Relaxed structures from a DFT study of interstitial N at the coincidence interface of RuAl(110) with Ta-terminated WC-type TaN(0001)

They can include metastable forms and reference structures, such as a clean host or a free molecule. Learned potentials proposed many of the starting structures, and made any amorphous part.

A slab (Al72N61Ru72Ta80), relaxed in r2SCAN with the first 64 atoms held:
285
Lattice="5.9655 8.4365 0 -11.931 8.4365 0 0 0 34.61" pbc="T T F"
N -7.121 5.087 13.635
N -4.138 9.305 13.635
N 0.288 2.91 13.717
N -2.124 4.574 13.695
N 0.577 5.854 13.723
N -4.454 6.329 13.667
N -9.497 6.762 13.686
N 3.271 7.128 13.717
N -1.829 7.568 13.686
N -6.803 8.029 13.68
N 0.858 8.792 13.695
N -9.223 9.69 13.701
N 3.56 10.072 13.723
N -1.472 10.547 13.667
N -6.514 10.981 13.686
N 1.154 11.786 13.686
N -3.82 12.247 13.68
N -8.938 12.615 13.714
N -6.24 13.908 13.701
N -5.955 16.833 13.714
Ta -5.48 4.962 15.148
Ta -7.744 6.663 15.117
Ta -5.074 7.925 15.134
Ta -2.498 9.18 15.148
Ta -4.761 10.881 15.117
Ta -2.091 12.143 15.134
Ta -0.699 1.495 15.214
Ta -3.192 3.158 15.166
Ta -0.463 4.375 15.161
Ta 2.284 5.713 15.214
Ta -2.798 6.119 15.161
Ta -0.21 7.376 15.166
Ta -10.173 8.265 15.16
Ta 2.52 8.593 15.161
Ta -7.499 9.578 15.185
Ta 0.185 10.337 15.161
Ta -9.926 11.238 15.174
Ta -7.19 12.484 15.16
Ta -4.517 13.796 15.185
Ta -6.944 15.456 15.174
Ru -2.602 7.623 17.318
Ru 0.381 11.841 17.318
Ru 0.407 3.446 17.375
Ru -8.766 7.546 17.354
Ru -5.931 7.513 17.41
Ru 3.39 7.664 17.375
Ru -2.948 11.731 17.41
Ru -5.783 11.764 17.354
Ru -8.652 11.877 17.371
Ru -5.669 16.095 17.371
Ru -2.416 3.528 17.461
Ru 0.566 7.746 17.461
Al -7.264 5.331 17.554
Al -4.137 5.532 17.618
Al -1.043 5.674 17.604
Al -4.282 9.549 17.554
Al -10.13 9.738 17.606
Al -1.155 9.75 17.618
Al 1.939 9.892 17.604
Al -7.148 13.956 17.606
Al -1.139 1.342 17.839
Al 1.844 5.56 17.839
Al -7.227 9.692 17.823
Al -4.244 13.91 17.823
N -4.179 9.251 5.344
Ta -5.151 7.871 6.446
Ta -0.687 1.529 6.522
Ta -3.069 3.208 6.516
Ta -0.387 4.478 6.521
Ta -5.462 4.876 6.504
Ta 2.296 5.747 6.521
Ta -2.767 6.14 6.525
Ta -7.869 6.583 6.505
Ta -0.076 7.414 6.517
Ta -10.238 8.283 6.517
Ta 2.597 8.695 6.521
Ta -2.496 9.112 6.453
Ta -7.575 9.546 6.526
Ta 0.222 10.38 6.508
Ta -4.864 10.789 6.453
Ta -9.936 11.233 6.523
Ta -2.174 12.082 6.517
Ta -7.271 12.507 6.518
Ta -4.573 13.777 6.509
Ta -6.955 15.453 6.522
N 0.305 2.932 7.993
N -2.083 4.618 7.982
N 0.604 5.88 7.992
N -4.468 6.298 7.969
N 3.288 7.149 7.993
N -1.774 7.565 7.976
N -6.859 7.994 7.97
N 0.909 8.831 7.983
N -4.166 9.263 7.979
N -9.236 9.685 7.984
N 3.588 10.1 7.991
N -1.475 10.525 7.97
N -6.561 10.958 7.978
N 1.201 11.785 7.977
N -3.871 12.226 7.971
N -8.943 12.637 7.992
N -1.191 13.471 7.965
N -6.261 13.91 7.985
N -3.575 15.17 7.978
N -5.959 16.856 7.992
Ta -0.689 1.527 9.402
Ta -3.075 3.211 9.393
Ta -0.391 4.476 9.399
Ta -5.458 4.903 9.374
Ta 2.293 5.743 9.402
Ta -2.776 6.169 9.382
Ta -7.843 6.597 9.374
Ta -0.091 7.428 9.391
Ta -5.16 7.858 9.366
Ta -10.231 8.283 9.393
Ta 2.593 8.693 9.399
Ta -2.47 9.122 9.37
Ta -7.542 9.55 9.385
Ta 0.21 10.382 9.382
Ta -4.861 10.82 9.37
Ta -9.935 11.232 9.4
Ta -2.178 12.076 9.373
Ta -7.249 12.502 9.391
Ta -4.564 13.77 9.384
Ta -6.953 15.451 9.399
N 0.3 2.923 10.848
N -2.086 4.61 10.835
N -7.144 5.053 10.812
N 0.6 5.873 10.844
N -4.464 6.313 10.816
N 3.282 7.141 10.849
N -1.784 7.571 10.826
N -6.843 8.012 10.819
N 0.898 8.828 10.836
N -4.16 9.272 10.807
N -9.231 9.688 10.839
N 3.584 10.092 10.844
N -1.479 10.529 10.817
N -6.549 10.957 10.828
N 1.199 11.788 10.825
N -3.864 12.231 10.82
N -8.943 12.635 10.846
N -6.25 13.907 10.839
N -3.568 15.175 10.828
N -5.96 16.855 10.846
Ta -7.831 6.613 12.249
Ta -5.145 7.876 12.248
Ta -4.848 10.831 12.247
Ta -0.7 1.511 12.304
Ta -3.09 3.195 12.278
Ta -0.406 4.463 12.287
Ta -5.453 4.913 12.256
Ta 2.282 5.73 12.304
Ta -2.782 6.159 12.267
Ta -0.107 7.413 12.278
Ta -10.227 8.287 12.278
Ta 2.577 8.681 12.287
Ta -2.471 9.131 12.254
Ta -7.533 9.563 12.28
Ta 0.201 10.376 12.267
Ta -9.937 11.224 12.287
Ta -2.163 12.094 12.25
Ta -7.244 12.505 12.277
Ta -4.551 13.781 12.28
Ta -6.955 15.443 12.287
Al -4.138 3.451 19.609
Ru -5.68 5.507 19.606
Ru -2.642 5.546 19.636
Al -4.176 7.596 19.6
Al -1.155 7.67 19.609
Ru -2.698 9.725 19.606
Ru 0.341 9.764 19.636
Al -1.193 11.814 19.6
Ru 0.362 1.301 19.729
Al -1.113 3.432 19.714
Al 1.817 3.442 19.679
Ru 3.344 5.519 19.729
Ru 0.319 5.558 19.703
Al -10.144 7.587 19.671
Al -7.214 7.598 19.697
Al 1.87 7.651 19.714
Al 4.8 7.66 19.679
Ru -8.698 9.729 19.715
Ru -5.662 9.685 19.665
Ru 3.301 9.776 19.703
Al -7.161 11.805 19.671
Al -4.231 11.816 19.697
Ru -5.715 13.947 19.715
Ru -2.679 13.904 19.665
Al -4.165 5.522 21.743
Ru -2.668 7.632 21.739
Al -1.182 9.741 21.743
Ru 0.315 11.85 21.739
Al -1.165 1.314 21.815
Ru -2.672 3.421 21.77
Ru 0.326 3.425 21.802
Al -7.143 5.505 21.776
Al -1.186 5.53 21.799
Al 1.818 5.532 21.815
Ru -8.65 7.61 21.789
Ru -5.655 7.615 21.761
Ru 0.31 7.639 21.77
Ru 3.309 7.644 21.802
Al -7.153 9.719 21.794
Al -4.16 9.723 21.776
Al 1.797 9.748 21.799
Ru -8.636 11.84 21.795
Ru -5.668 11.829 21.789
Ru -2.672 11.833 21.761
Al -4.17 13.938 21.794
Ru -5.653 16.058 21.795
Al -10.131 9.735 21.854
Al -7.148 13.953 21.854
Ru 0.308 1.305 23.932
Al -4.169 3.409 23.87
Al -1.181 3.418 23.89
Al 1.809 3.41 23.908
Ru -5.648 5.519 23.886
Ru -2.681 5.521 23.892
Ru 0.314 5.526 23.91
Ru 3.291 5.523 23.932
Al -10.13 7.625 23.904
Al -7.145 7.619 23.882
Al -4.157 7.629 23.864
Al -1.186 7.628 23.87
Al 1.802 7.636 23.89
Al 4.792 7.628 23.908
Ru -8.63 9.731 23.923
Ru -5.655 9.729 23.899
Ru -2.665 9.737 23.886
Ru 0.302 9.739 23.892
Ru 3.296 9.745 23.909
Al -7.148 11.843 23.904
Al -4.162 11.837 23.882
Al -1.174 11.847 23.864
Ru -5.647 13.949 23.923
Ru -2.673 13.947 23.899
Al -1.186 1.302 26.022
Ru -2.676 3.415 25.984
Ru 0.309 3.412 25.997
Al -7.143 5.517 25.995
Al -4.165 5.519 25.997
Al -1.182 5.521 26.002
Al 1.797 5.521 26.022
Ru -8.633 7.624 25.993
Ru -5.651 7.625 25.978
Ru -2.673 7.627 25.975
Ru 0.307 7.633 25.984
Ru 3.292 7.631 25.997
Al -10.124 9.737 26.025
Al -7.14 9.735 26.015
Al -4.16 9.735 25.995
Al -1.182 9.737 25.997
Al 1.801 9.739 26.002
Ru -8.635 11.847 26.005
Ru -5.65 11.842 25.993
Ru -2.668 11.843 25.978
Ru 0.31 11.846 25.975
Al -7.141 13.955 26.025
Al -4.158 13.954 26.015
Ru -5.652 16.065 26.005
Ru 0.308 1.298 28.11
Al -4.167 3.409 28.069
Al -1.188 3.406 28.077
Al 1.8 3.406 28.087
Ru -5.655 5.516 28.088
Ru -2.674 5.518 28.091
Ru 0.303 5.518 28.104
Ru 3.291 5.516 28.11
Al -10.121 7.629 28.086
Al -7.137 7.63 28.073
Al -4.161 7.625 28.066
Al -1.185 7.627 28.069
Al 1.795 7.624 28.077
Al 4.783 7.625 28.087
Ru -8.629 9.736 28.11
Ru -5.644 9.735 28.096
Ru -2.672 9.735 28.088
Ru 0.308 9.736 28.091
Ru 3.285 9.736 28.104
Al -7.138 11.847 28.087
Al -4.154 11.848 28.073
Al -1.178 11.843 28.066
Ru -5.646 13.954 28.11
Ru -2.661 13.953 28.096

A slab (Al72N61Ru72Ta80), relaxed in r2SCAN with the first 64 atoms held:
285
Lattice="5.9655 8.4365 0 -11.931 8.4365 0 0 0 34.61" pbc="T T F"
N -7.121 5.087 13.635
N -4.138 9.305 13.635
N 0.288 2.91 13.717
N -2.124 4.574 13.695
N 0.577 5.854 13.723
N -4.454 6.329 13.667
N -9.497 6.762 13.686
N 3.271 7.128 13.717
N -1.829 7.568 13.686
N -6.803 8.029 13.68
N 0.858 8.792 13.695
N -9.223 9.69 13.701
N 3.56 10.072 13.723
N -1.472 10.547 13.667
N -6.514 10.981 13.686
N 1.154 11.786 13.686
N -3.82 12.247 13.68
N -8.938 12.615 13.714
N -6.24 13.908 13.701
N -5.955 16.833 13.714
Ta -5.48 4.962 15.148
Ta -7.744 6.663 15.117
Ta -5.074 7.925 15.134
Ta -2.498 9.18 15.148
Ta -4.761 10.881 15.117
Ta -2.091 12.143 15.134
Ta -0.699 1.495 15.214
Ta -3.192 3.158 15.166
Ta -0.463 4.375 15.161
Ta 2.284 5.713 15.214
Ta -2.798 6.119 15.161
Ta -0.21 7.376 15.166
Ta -10.173 8.265 15.16
Ta 2.52 8.593 15.161
Ta -7.499 9.578 15.185
Ta 0.185 10.337 15.161
Ta -9.926 11.238 15.174
Ta -7.19 12.484 15.16
Ta -4.517 13.796 15.185
Ta -6.944 15.456 15.174
Ru -2.602 7.623 17.318
Ru 0.381 11.841 17.318
Ru 0.407 3.446 17.375
Ru -8.766 7.546 17.354
Ru -5.931 7.513 17.41
Ru 3.39 7.664 17.375
Ru -2.948 11.731 17.41
Ru -5.783 11.764 17.354
Ru -8.652 11.877 17.371
Ru -5.669 16.095 17.371
Ru -2.416 3.528 17.461
Ru 0.566 7.746 17.461
Al -7.264 5.331 17.554
Al -4.137 5.532 17.618
Al -1.043 5.674 17.604
Al -4.282 9.549 17.554
Al -10.13 9.738 17.606
Al -1.155 9.75 17.618
Al 1.939 9.892 17.604
Al -7.148 13.956 17.606
Al -1.139 1.342 17.839
Al 1.844 5.56 17.839
Al -7.227 9.692 17.823
Al -4.244 13.91 17.823
N -3.206 7.683 5.515
Ta -5.21 7.858 6.441
Ta -0.686 1.522 6.524
Ta -3.094 3.163 6.518
Ta -0.397 4.465 6.522
Ta -5.509 4.832 6.507
Ta 2.29 5.746 6.535
Ta -2.857 6.018 6.455
Ta -7.849 6.601 6.503
Ta -0.048 7.409 6.519
Ta -10.234 8.288 6.518
Ta 2.586 8.675 6.531
Ta -2.53 9.242 6.453
Ta -7.549 9.556 6.51
Ta 0.183 10.355 6.515
Ta -4.907 10.879 6.51
Ta -9.938 11.233 6.516
Ta -2.21 12.098 6.509
Ta -7.266 12.518 6.518
Ta -4.582 13.79 6.515
Ta -6.955 15.455 6.523
N -4.472 6.283 7.947
N -6.85 8.004 7.95
N -4.172 9.288 7.948
N 0.304 2.924 7.993
N -2.061 4.581 7.996
N 0.607 5.876 7.992
N -9.537 6.743 7.979
N 3.287 7.146 8.001
N -1.759 7.569 7.969
N 0.904 8.822 7.986
N -9.239 9.688 7.984
N 3.584 10.088 7.993
N -1.463 10.544 7.988
N -6.565 10.966 7.983
N 1.192 11.769 7.98
N -3.878 12.239 7.979
N -8.946 12.637 7.994
N -1.195 13.48 7.974
N -6.262 13.915 7.992
N -5.959 16.855 7.993
Ta -0.689 1.522 9.404
Ta -3.073 3.204 9.394
Ta -0.39 4.468 9.401
Ta -5.457 4.902 9.374
Ta 2.292 5.741 9.409
Ta -2.771 6.164 9.361
Ta -7.841 6.601 9.375
Ta -0.099 7.425 9.388
Ta -5.155 7.862 9.352
Ta -10.231 8.285 9.394
Ta 2.591 8.69 9.405
Ta -2.473 9.122 9.357
Ta -7.545 9.554 9.384
Ta 0.208 10.381 9.389
Ta -4.862 10.823 9.376
Ta -9.936 11.23 9.399
Ta -2.176 12.084 9.379
Ta -7.252 12.505 9.396
Ta -4.564 13.777 9.39
Ta -6.954 15.451 9.403
N 0.3 2.921 10.848
N -2.087 4.61 10.832
N -7.144 5.056 10.812
N 0.598 5.872 10.847
N -4.462 6.316 10.804
N -9.532 6.741 10.829
N -1.789 7.569 10.813
N -6.841 8.014 10.812
N 0.894 8.826 10.839
N -4.161 9.27 10.8
N -9.23 9.689 10.838
N 3.583 10.09 10.847
N -1.482 10.53 10.817
N -6.552 10.958 10.828
N 1.198 11.787 10.827
N -3.864 12.234 10.822
N -8.943 12.635 10.849
N -6.25 13.908 10.842
N -5.959 16.854 10.849
N 3.282 7.14 10.852
Ta -7.829 6.614 12.25
Ta -5.145 7.876 12.243
Ta -4.848 10.831 12.249
Ta -0.7 1.511 12.305
Ta -3.09 3.195 12.279
Ta -0.407 4.463 12.287
Ta -5.453 4.914 12.255
Ta 2.281 5.729 12.306
Ta -2.783 6.159 12.26
Ta -0.109 7.412 12.277
Ta -10.226 8.288 12.279
Ta 2.576 8.681 12.289
Ta -2.472 9.13 12.25
Ta -7.532 9.563 12.28
Ta 0.2 10.376 12.269
Ta -9.938 11.224 12.287
Ta -2.163 12.094 12.252
Ta -7.244 12.506 12.28
Ta -4.55 13.782 12.283
Ta -6.955 15.443 12.289
Al -4.138 3.451 19.609
Ru -5.681 5.507 19.606
Ru -2.642 5.546 19.636
Al -4.176 7.595 19.6
Al -1.155 7.669 19.609
Ru -2.698 9.725 19.606
Ru 0.341 9.764 19.635
Al -1.193 11.814 19.6
Ru 0.361 1.3 19.729
Al -1.113 3.432 19.715
Al 1.817 3.441 19.679
Ru 3.344 5.519 19.729
Ru 0.318 5.557 19.703
Al -10.144 7.586 19.671
Al -7.214 7.598 19.697
Al 1.869 7.65 19.714
Al 4.8 7.659 19.679
Ru -8.698 9.728 19.715
Ru -5.662 9.685 19.665
Ru 3.301 9.776 19.703
Al -7.161 11.804 19.671
Al -4.231 11.816 19.697
Ru -5.715 13.946 19.715
Ru -2.679 13.903 19.665
Al -4.165 5.522 21.742
Ru -2.668 7.631 21.739
Al -1.183 9.74 21.743
Ru 0.314 11.85 21.739
Al -1.165 1.313 21.815
Ru -2.673 3.42 21.77
Ru 0.326 3.424 21.802
Al -7.143 5.504 21.776
Al -1.186 5.529 21.799
Al 1.817 5.531 21.815
Ru -8.651 7.609 21.789
Ru -5.656 7.614 21.761
Ru 0.31 7.639 21.77
Ru 3.309 7.643 21.802
Al -7.153 9.718 21.794
Al -4.161 9.722 21.776
Al 1.796 9.747 21.799
Ru -8.636 11.839 21.795
Ru -5.668 11.827 21.789
Ru -2.673 11.832 21.761
Al -4.17 13.937 21.794
Ru -5.653 16.057 21.795
Al -10.131 9.734 21.853
Al -7.149 13.952 21.853
Ru 0.308 1.304 23.931
Al -4.169 3.409 23.87
Al -1.182 3.417 23.89
Al 1.809 3.409 23.908
Ru -5.649 5.518 23.886
Ru -2.681 5.52 23.892
Ru 0.313 5.526 23.909
Ru 3.29 5.522 23.931
Al -10.131 7.624 23.904
Al -7.145 7.618 23.882
Al -4.158 7.628 23.864
Al -1.187 7.627 23.87
Al 1.801 7.636 23.89
Al 4.791 7.628 23.908
Ru -8.63 9.73 23.923
Ru -5.656 9.728 23.899
Ru -2.666 9.736 23.886
Ru 0.301 9.738 23.892
Ru 3.296 9.744 23.909
Al -7.148 11.842 23.904
Al -4.163 11.836 23.882
Al -1.175 11.847 23.864
Ru -5.647 13.948 23.923
Ru -2.673 13.946 23.899
Al -1.187 1.301 26.022
Ru -2.676 3.414 25.983
Ru 0.308 3.411 25.997
Al -7.144 5.516 25.995
Al -4.166 5.518 25.997
Al -1.183 5.52 26.002
Al 1.796 5.519 26.022
Ru -8.633 7.623 25.993
Ru -5.651 7.623 25.978
Ru -2.673 7.626 25.975
Ru 0.306 7.632 25.983
Ru 3.291 7.63 25.997
Al -10.125 9.736 26.025
Al -7.141 9.734 26.015
Al -4.161 9.734 25.995
Al -1.183 9.736 25.997
Al 1.8 9.738 26.002
Ru -8.635 11.846 26.004
Ru -5.651 11.841 25.993
Ru -2.668 11.842 25.978
Ru 0.309 11.845 25.975
Al -7.142 13.954 26.025
Al -4.158 13.952 26.015
Ru -5.653 16.064 26.004
Ru 0.308 1.298 28.111
Al -4.168 3.408 28.069
Al -1.188 3.405 28.077
Al 1.799 3.406 28.087
Ru -5.655 5.516 28.089
Ru -2.675 5.518 28.091
Ru 0.302 5.517 28.104
Ru 3.29 5.516 28.111
Al -10.122 7.628 28.086
Al -7.138 7.629 28.073
Al -4.162 7.624 28.066
Al -1.185 7.627 28.069
Al 1.794 7.624 28.077
Al 4.782 7.624 28.087
Ru -8.63 9.735 28.11
Ru -5.645 9.735 28.097
Ru -2.673 9.734 28.089
Ru 0.308 9.736 28.091
Ru 3.285 9.735 28.104
Al -7.139 11.847 28.086
Al -4.155 11.847 28.073
Al -1.179 11.843 28.066
Ru -5.648 13.953 28.11
Ru -2.662 13.953 28.097

A slab (Al72N61Ru72Ta80), relaxed in r2SCAN with the first 64 atoms held:
285
Lattice="5.9655 8.4365 0 -11.931 8.4365 0 0 0 34.61" pbc="T T F"
N -7.121 5.087 13.635
N -4.138 9.305 13.635
N 0.288 2.91 13.717
N -2.124 4.574 13.695
N 0.577 5.854 13.723
N -4.454 6.329 13.667
N -9.497 6.762 13.686
N 3.271 7.128 13.717
N -1.829 7.568 13.686
N -6.803 8.029 13.68
N 0.858 8.792 13.695
N -9.223 9.69 13.701
N 3.56 10.072 13.723
N -1.472 10.547 13.667
N -6.514 10.981 13.686
N 1.154 11.786 13.686
N -3.82 12.247 13.68
N -8.938 12.615 13.714
N -6.24 13.908 13.701
N -5.955 16.833 13.714
Ta -5.48 4.962 15.148
Ta -7.744 6.663 15.117
Ta -5.074 7.925 15.134
Ta -2.498 9.18 15.148
Ta -4.761 10.881 15.117
Ta -2.091 12.143 15.134
Ta -0.699 1.495 15.214
Ta -3.192 3.158 15.166
Ta -0.463 4.375 15.161
Ta 2.284 5.713 15.214
Ta -2.798 6.119 15.161
Ta -0.21 7.376 15.166
Ta -10.173 8.265 15.16
Ta 2.52 8.593 15.161
Ta -7.499 9.578 15.185
Ta 0.185 10.337 15.161
Ta -9.926 11.238 15.174
Ta -7.19 12.484 15.16
Ta -4.517 13.796 15.185
Ta -6.944 15.456 15.174
Ru -2.602 7.623 17.318
Ru 0.381 11.841 17.318
Ru 0.407 3.446 17.375
Ru -8.766 7.546 17.354
Ru -5.931 7.513 17.41
Ru 3.39 7.664 17.375
Ru -2.948 11.731 17.41
Ru -5.783 11.764 17.354
Ru -8.652 11.877 17.371
Ru -5.669 16.095 17.371
Ru -2.416 3.528 17.461
Ru 0.566 7.746 17.461
Al -7.264 5.331 17.554
Al -4.137 5.532 17.618
Al -1.043 5.674 17.604
Al -4.282 9.549 17.554
Al -10.13 9.738 17.606
Al -1.155 9.75 17.618
Al 1.939 9.892 17.604
Al -7.148 13.956 17.606
Al -1.139 1.342 17.839
Al 1.844 5.56 17.839
Al -7.227 9.692 17.823
Al -4.244 13.91 17.823
Ta -0.691 1.522 6.522
Ta -3.074 3.207 6.514
Ta -0.391 4.473 6.52
Ta -5.459 4.899 6.502
Ta 2.291 5.741 6.522
Ta -2.775 6.161 6.507
Ta -7.848 6.593 6.503
Ta -0.091 7.425 6.514
Ta -5.162 7.855 6.5
Ta -10.237 8.279 6.515
Ta 2.591 8.691 6.52
Ta -2.476 9.117 6.502
Ta -7.552 9.546 6.509
Ta 0.208 10.379 6.508
Ta -4.865 10.811 6.503
Ta -9.939 11.228 6.521
Ta -2.179 12.074 6.5
Ta -7.254 12.497 6.515
Ta -4.569 13.764 6.509
Ta -6.956 15.446 6.52
N 0.303 2.928 7.991
N -2.081 4.614 7.983
N 0.602 5.879 7.989
N -4.464 6.308 7.97
N 3.286 7.146 7.991
N -1.781 7.57 7.976
N -6.851 8.002 7.971
N 0.902 8.832 7.983
N -4.166 9.265 7.968
N -9.24 9.685 7.984
N 3.585 10.097 7.989
N -1.481 10.527 7.97
N -6.555 10.953 7.977
N 1.202 11.788 7.976
N -3.868 12.22 7.971
N -8.944 12.634 7.989
N -1.183 13.483 7.968
N -6.258 13.903 7.984
N -3.572 15.171 7.977
N -5.961 16.852 7.989
Ta -0.691 1.524 9.401
Ta -3.075 3.209 9.39
Ta -0.392 4.474 9.397
Ta -5.456 4.905 9.374
Ta 2.292 5.742 9.401
Ta -2.774 6.166 9.381
Ta -7.841 6.6 9.374
Ta -0.092 7.428 9.39
Ta -5.157 7.863 9.372
Ta -10.232 8.282 9.391
Ta 2.591 8.692 9.397
Ta -2.473 9.124 9.374
Ta -7.545 9.551 9.384
Ta 0.209 10.384 9.381
Ta -4.859 10.818 9.374
Ta -9.936 11.23 9.397
Ta -2.174 12.081 9.372
Ta -7.249 12.5 9.391
Ta -4.562 13.769 9.384
Ta -6.953 15.448 9.397
N 0.299 2.922 10.847
N -2.086 4.61 10.835
N -7.143 5.055 10.812
N 0.6 5.873 10.844
N -4.462 6.313 10.817
N 3.282 7.14 10.847
N -1.784 7.57 10.825
N -6.844 8.014 10.819
N 0.896 8.828 10.835
N -4.16 9.273 10.811
N -9.232 9.688 10.838
N 3.583 10.091 10.844
N -1.479 10.532 10.817
N -6.551 10.957 10.828
N 1.199 11.788 10.825
N -3.861 12.232 10.819
N -8.943 12.635 10.845
N -6.249 13.906 10.838
N -3.568 15.175 10.828
N -5.96 16.853 10.845
Ta -7.831 6.614 12.25
Ta -4.848 10.832 12.25
Ta -0.7 1.511 12.303
Ta -3.09 3.194 12.278
Ta -0.406 4.463 12.286
Ta -5.453 4.913 12.256
Ta 2.282 5.729 12.303
Ta -2.781 6.159 12.267
Ta -0.107 7.413 12.278
Ta -5.145 7.876 12.25
Ta -10.227 8.287 12.277
Ta 2.577 8.681 12.286
Ta -2.47 9.131 12.256
Ta -7.533 9.563 12.28
Ta 0.201 10.377 12.267
Ta -9.938 11.224 12.286
Ta -2.162 12.094 12.25
Ta -7.244 12.506 12.277
Ta -4.55 13.781 12.28
Ta -6.955 15.442 12.286
Al -4.138 3.45 19.611
Ru -5.68 5.505 19.607
Ru -2.643 5.544 19.635
Al -4.176 7.593 19.601
Al -1.157 7.668 19.611
Ru -2.699 9.723 19.606
Ru 0.34 9.763 19.636
Al -1.194 11.812 19.601
Ru 0.361 1.298 19.73
Al -1.114 3.431 19.715
Al 1.817 3.44 19.679
Ru 3.344 5.516 19.729
Ru 0.317 5.556 19.702
Al -10.142 7.584 19.672
Al -7.211 7.596 19.7
Al 1.868 7.649 19.715
Al 4.8 7.658 19.676
Ru -8.698 9.726 19.716
Ru -5.661 9.683 19.665
Ru 3.301 9.774 19.702
Al -7.16 11.803 19.67
Al -4.23 11.815 19.698
Ru -5.715 13.944 19.714
Ru -2.677 13.902 19.665
Al -4.164 5.518 21.746
Ru -2.67 7.628 21.744
Al -1.184 9.739 21.742
Ru 0.315 11.849 21.742
Al -1.166 1.311 21.818
Ru -2.672 3.419 21.773
Ru 0.325 3.421 21.801
Al -7.143 5.501 21.782
Al -1.19 5.526 21.799
Al 1.817 5.529 21.811
Ru -8.646 7.606 21.791
Ru -5.652 7.61 21.766
Ru 0.307 7.636 21.772
Ru 3.31 7.64 21.799
Al -10.137 9.728 21.849
Al -7.151 9.715 21.792
Al -4.16 9.72 21.778
Al 1.801 9.745 21.795
Ru -8.636 11.835 21.795
Ru -5.667 11.825 21.789
Ru -2.673 11.83 21.761
Al -4.169 13.935 21.794
Ru -5.657 16.054 21.792
Al -7.146 13.948 21.852
Ru 0.308 1.301 23.937
Al -4.166 3.408 23.873
Al -1.183 3.414 23.889
Al 1.809 3.408 23.906
Ru -5.643 5.518 23.892
Ru -2.681 5.52 23.899
Ru 0.311 5.522 23.904
Ru 3.291 5.519 23.924
Al -10.136 7.619 23.896
Al -7.138 7.613 23.89
Al -4.155 7.627 23.889
Al -1.193 7.625 23.881
Al 1.804 7.63 23.882
Al 4.793 7.622 23.904
Ru -8.64 9.727 23.911
Ru -5.658 9.721 23.895
Ru -2.663 9.73 23.883
Ru 0.312 9.735 23.881
Ru 3.296 9.739 23.916
Al -7.144 11.838 23.907
Al -4.163 11.826 23.885
Al -1.178 11.845 23.868
Ru -5.647 13.943 23.922
Ru -2.675 13.942 23.9
Al -1.185 1.293 26.036
Ru -2.672 3.405 25.984
Ru 0.31 3.405 25.99
Al -7.145 5.509 25.986
Al -4.164 5.51 26.01
Al -1.183 5.516 25.996
Al 1.799 5.51 26.01
Ru -8.638 7.613 25.979
Ru -5.649 7.636 26.023
Ru -2.672 7.637 26.027
Ru 0.314 7.618 25.975
Ru 3.288 7.623 25.988
Al -10.117 9.73 26.035
Al -7.175 9.727 25.977
Al -4.162 9.727 25.965
Al -1.147 9.724 25.96
Al 1.793 9.734 26.013
Ru -8.637 11.846 26.002
Ru -5.651 11.816 26.017
Ru -2.674 11.814 25.999
Ru 0.311 11.843 25.971
Al -7.141 13.944 26.019
Al -4.161 13.952 26.018
Ru -5.654 16.058 25.998
Al -4.161 11.97 28.044
Ru 0.329 1.273 28.116
Al -4.185 3.38 28.078
Al -1.158 3.352 28.08
Al 1.813 3.381 28.088
Ru -2.635 5.442 28.098
Ru -5.698 5.459 28.094
Ru 0.315 5.486 28.094
Ru 3.282 5.517 28.101
Al -4.16 7.435 28.122
Al -10.101 7.628 28.089
Al -7.153 7.622 28.058
Al -1.151 7.583 28.063
Al 1.783 7.624 28.076
Al 4.759 7.642 28.081
Ru -8.584 9.733 28.116
Ru -2.73 9.722 28.149
Ru 0.263 9.719 28.097
Ru 3.269 9.728 28.108
Al -1.198 11.818 28.08
Al -7.143 11.87 28.105
Ru -5.672 13.996 28.113
Ru -2.636 13.969 28.099
Ru -5.596 9.744 28.159
N -4.164 9.15 29.163
